Relaxed structures: Fd-3m NdMg2(111) on P63mc GaN(10-10)

1 cell of NdMg2(111) on 2 of GaN(10-10), with [1-10] along [1-21-3]; the film is strained by +4.0% and −2.2% in the plane and −0.8% along its normal. The learned potential PET-MAD placed the film on the substrate, for up to three pairs of terminations. DFT then relaxed up to 6 Å on each side of the interface, with the rest of the substrate held and the rest of the film rigid, and the same atoms of each slab alone.

The interface (28 Ga, 12 Mg, 28 N and 6 Nd atoms), relaxed in r2SCAN+rVV10:
74
Lattice="3.1824 5.1828 0 -3.1824 5.1828 0 0 0 46.08" pbc="T T F"
N 0 3.224 6.962
N 0 8.407 6.962
Ga -0.001 5.015 7.226
Ga -0.001 10.198 7.226
Ga -1.59 2.605 7.767
Ga 1.593 2.605 7.767
N -1.592 5.841 7.841
N 1.591 5.841 7.841
N -1.59 3.223 9.687
N 1.592 3.223 9.687
Ga -1.592 5.163 9.741
Ga 1.59 5.163 9.741
N -0.002 0.646 10.605
Ga 0.001 2.606 10.595
N -0.002 5.829 10.605
Ga 0.001 7.788 10.595
Ga 0 0 12.444
N 0 3.23 12.444
Ga 0 5.183 12.444
N 0 8.413 12.444
Ga -1.591 2.591 13.362
Ga 1.591 2.591 13.362
N -1.591 5.822 13.362
N 1.591 5.822 13.362
N -1.591 3.23 15.2
N 1.591 3.23 15.2
Ga -1.591 5.183 15.2
Ga 1.591 5.183 15.2
N 0 0.639 16.118
Ga 0 2.591 16.118
N 0 5.822 16.118
Ga 0 7.774 16.118
Ga 0 0 17.956
N 0 3.23 17.956
Ga 0 5.183 17.956
N 0 8.413 17.956
Ga -1.591 2.591 18.874
Ga 1.591 2.591 18.874
N -1.591 5.822 18.874
N 1.591 5.822 18.874
N -1.583 3.235 20.71
N 1.582 3.235 20.71
Ga -1.604 5.184 20.705
Ga 1.603 5.184 20.705
N 0 5.844 21.579
Ga 0 7.788 21.606
N 0 0.637 21.657
Ga 0 2.595 21.658
Ga -0.001 5.249 23.381
N -0.001 8.367 23.443
N -0.001 3.279 23.492
Ga -0.001 10.32 23.5
N -1.598 5.771 24.469
N 1.596 5.771 24.469
Ga -1.563 7.771 24.463
Ga 1.561 7.771 24.463
Nd -0.002 4.58 26.158
Nd -0.003 1.07 26.578
Mg -0.003 8.059 26.814
Mg -0.004 6.251 29.135
Mg -1.566 3.655 29.152
Mg 1.558 3.655 29.153
Nd -0.005 1.016 30.905
Mg -0.006 4.466 31.597
Nd -0.001 7.968 32.231
Mg 0.001 2.739 34.078
Mg -1.596 5.33 34.081
Mg 1.59 5.326 34.075
Nd -0.01 7.88 36.021
Mg -0.008 1.025 36.559
Nd -0.012 4.52 37.228
Mg -1.616 7.088 39.027
Mg 1.595 7.092 39.026
Mg -0.012 9.682 39.007

The strained slab of Fd-3m NdMg2(111) alone (12 Mg and 6 Nd atoms), relaxed in r2SCAN+rVV10:
18
Lattice="3.1824 5.1828 0 -3.1824 5.1828 0 0 0 25.92" pbc="T T F"
Nd -0.006 4.642 6.57
Mg -0.006 8.137 6.872
Nd -0.005 1.23 7.678
Mg -1.595 3.777 9.463
Mg 1.585 3.777 9.464
Mg -0.005 6.381 9.469
Nd -0.007 1.117 11.348
Mg -0.006 4.623 11.963
Nd -0.001 8.125 12.597
Mg 0.001 2.896 14.444
Mg -1.596 5.487 14.447
Mg 1.59 5.483 14.441
Nd -0.01 8.037 16.388
Mg -0.007 1.182 16.926
Nd -0.011 4.677 17.594
Mg -1.616 7.245 19.393
Mg 1.595 7.249 19.392
Mg -0.012 9.839 19.373

The interface (28 Ga, 12 Mg, 28 N and 6 Nd atoms), relaxed in r2SCAN+rVV10:
74
Lattice="3.1824 5.1828 0 -3.1824 5.1828 0 0 0 46.08" pbc="T T F"
N 0 3.224 6.925
N 0 8.407 6.925
Ga -0.001 5.015 7.189
Ga -0.001 10.198 7.189
Ga -1.59 2.605 7.73
Ga 1.593 2.605 7.73
N -1.592 5.841 7.804
N 1.591 5.841 7.804
N -1.59 3.223 9.65
N 1.592 3.223 9.65
Ga -1.592 5.163 9.704
Ga 1.59 5.163 9.704
N -0.002 0.646 10.568
Ga 0.001 2.606 10.558
N -0.002 5.829 10.568
Ga 0.001 7.788 10.558
Ga 0 0 12.406
N 0 3.23 12.406
Ga 0 5.183 12.406
N 0 8.413 12.406
Ga -1.591 2.591 13.325
Ga 1.591 2.591 13.325
N -1.591 5.822 13.325
N 1.591 5.822 13.325
N -1.591 3.23 15.162
N 1.591 3.23 15.162
Ga -1.591 5.183 15.162
Ga 1.591 5.183 15.162
N 0 0.639 16.081
Ga 0 2.591 16.081
N 0 5.822 16.081
Ga 0 7.774 16.081
Ga 0 0 17.918
N 0 3.23 17.918
Ga 0 5.183 17.918
N 0 8.413 17.918
Ga -1.591 2.591 18.837
Ga 1.591 2.591 18.837
N -1.591 5.822 18.837
N 1.591 5.822 18.837
N -1.589 3.238 20.677
N 1.589 3.238 20.677
Ga -1.591 5.189 20.668
Ga 1.591 5.189 20.668
N 0 0.653 21.567
Ga 0 2.598 21.599
N 0 5.833 21.569
Ga 0 7.781 21.588
Ga 0 0.048 23.408
Ga 0 5.208 23.409
N 0 8.455 23.424
N 0 3.252 23.451
N -1.585 5.861 24.296
N 1.586 5.861 24.296
Ga -1.554 7.798 24.386
Ga 1.555 7.798 24.386
Mg -1.625 5.16 26.192
Mg 1.624 5.16 26.192
Mg 0 2.606 26.668
Nd 0 7.89 27.937
Mg 0 4.536 28.78
Nd 0.003 0.91 29.487
Mg -1.592 3.613 31.218
Mg 1.594 3.617 31.211
Mg 0.005 6.204 31.215
Nd 0.001 1.075 33.058
Mg -0.002 7.932 33.692
Nd 0.003 4.43 34.326
Mg -1.602 7.055 36.215
Mg 1.607 7.055 36.208
Mg 0.004 9.636 36.216
Nd -0.005 4.561 38.096
Mg -0.002 0.929 38.818
Nd 0.006 7.683 39.129

The strained slab of Fd-3m NdMg2(111) alone (12 Mg and 6 Nd atoms), relaxed in r2SCAN+rVV10:
18
Lattice="3.1824 5.1828 0 -3.1824 5.1828 0 0 0 25.92" pbc="T T F"
Mg 0.004 2.738 6.538
Mg -1.568 5.318 6.541
Mg 1.576 5.318 6.541
Nd 0.004 7.911 8.428
Mg 0.005 4.464 8.998
Nd 0.007 0.981 9.472
Mg -1.585 3.63 11.481
Mg 1.601 3.634 11.474
Mg 0.012 6.221 11.478
Nd 0.007 1.092 13.321
Mg 0.005 7.949 13.955
Nd 0.01 4.447 14.589
Mg -1.596 7.072 16.479
Mg 1.613 7.072 16.471
Mg 0.01 9.653 16.479
Nd 0.002 4.578 18.359
Mg 0.005 0.946 19.081
Nd 0.012 7.7 19.393
